Triclinic AuBi2F12 from first principles

The starting structure is a guess, made by putting other elements into another crystal's structure, and relaxing or resizing it with learned potentials.

Method
Structure relaxed by rVV10 in a DFT program. Also run on that structure: the hybrid HSE06+D3(BJ) and the hybrid HISS+SOC.

Computing times, on virtual CPUs of a shared AMD EPYC server
Method | k-points | One run
rVV10 | 8×7×4 | 1.9 min on 1 CPU
HSE06+D3(BJ) | 8×7×4 | 87 s on 8 CPUs
HISS+SOC | 8×7×4 | 5.9 min on 16 CPUs
One run is the wall time to compute the 15-atom cell from scratch, at fixed geometry with those k-points, plus any analysis of its bands, orbitals and charges, which differs between methods.

HSE06+D3(BJ) tends to make a metal's bands too wide and its moments too large, so a GGA is often nearer to measurement. HISS+SOC tends to make a metal's bands too wide and its moments too large, so a GGA is often nearer to measurement. HISS is a doubly range-separated hybrid on PBE, with exact exchange only at middle range. The density of states is a broadened average over interpolated bands, and can be 20% or more from the value at the Fermi level itself. The geometry comes from the rVV10 functional, which tends to make lattice constants too large, by up to about 3%.

Structure
data_AuBi2F12
_symmetry_space_group_name_H-M 'P-1'
_symmetry_Int_Tables_number 2
_cell_length_a 5.149
_cell_length_b 5.375
_cell_length_c 8.495
_cell_angle_alpha 98.97
_cell_angle_beta 98.97
_cell_angle_gamma 106.59
loop_
_atom_site_label
_atom_site_fract_x
_atom_site_fract_y
_atom_site_fract_z
F1 0.2252 0.3761 0.084
F2 0.2849 0.3276 0.4102
F3 0.1949 0.4364 0.7305
F4 0.7538 0.0234 0.1508
F5 0.7362 0.1255 0.4746
F6 0.2395 0.8843 0.1653
Au1 0 0 0
Bi1 0.4998 0.2922 0.6565

Stability
At 0 K, rVV10 finds no imaginary vibration at the zone centre.

Properties
Formation energy (eV/atom): rVV10 gives −1.733
Volume per atom (Å³): rVV10 gives 14.50
Bulk modulus (GPa): rVV10 gives 34
Density of states within 0.4 eV of E_F (states/eV per atom): rVV10 gives 0.22, HSE06+D3(BJ) gives 0.16, HISS+SOC gives 0.15
Shear modulus (GPa): rVV10 gives 13

It has no band gap in rVV10, and the states at the Fermi level are mainly F p and Bi s. It has none in HSE06+D3(BJ) or HISS+SOC either. r2SCAN+D3(BJ) in a DFT program has no result, as its relaxation didn't settle in 14 steps.